Relaxed crystal structures

GdNiSb (F-43m), relaxed in r2SCAN:
{"group": "F-43m", "cell": {"a": 6.375}, "sites": [["Gd", "4a", 0, 0, 0], ["Ni", "4c", 0.25, 0.25, 0.25], ["Sb", "4b", 0.5, 0.5, 0.5]]}

NbGeSb (P4/nmm), relaxed in r2SCAN:
{"group": "P4/nmm", "origin": 2, "cell": {"a": 3.731, "c": 8.243}, "sites": [["Ge", "2a", 0.75, 0.25, 0], ["Nb", "2c", 0.25, 0.25, 0.2455], ["Sb", "2c", 0.25, 0.25, 0.6133]]}

MoGaSb (P4/nmm), relaxed in r2SCAN:
{"group": "P4/nmm", "origin": 2, "cell": {"a": 3.63, "c": 8.119}, "sites": [["Ga", "2a", 0.75, 0.25, 0], ["Mo", "2c", 0.25, 0.25, 0.2513], ["Sb", "2c", 0.25, 0.25, 0.616]]}

NbGaSb (P4/nmm), relaxed in r2SCAN:
{"group": "P4/nmm", "origin": 2, "cell": {"a": 3.715, "c": 8.387}, "sites": [["Ga", "2a", 0.75, 0.25, 0], ["Nb", "2c", 0.25, 0.25, 0.2544], ["Sb", "2c", 0.25, 0.25, 0.6184]]}

MoGeSb (Pmmn), relaxed in r2SCAN:
{"group": "Pmmn", "origin": 2, "cell": {"a": 3.587, "b": 3.893, "c": 7.868}, "sites": [["Mo", "2a", 0.25, 0.25, 0.2425], ["Ge", "2b", 0.25, 0.75, 0.007], ["Sb", "2a", 0.25, 0.25, 0.6203]]}
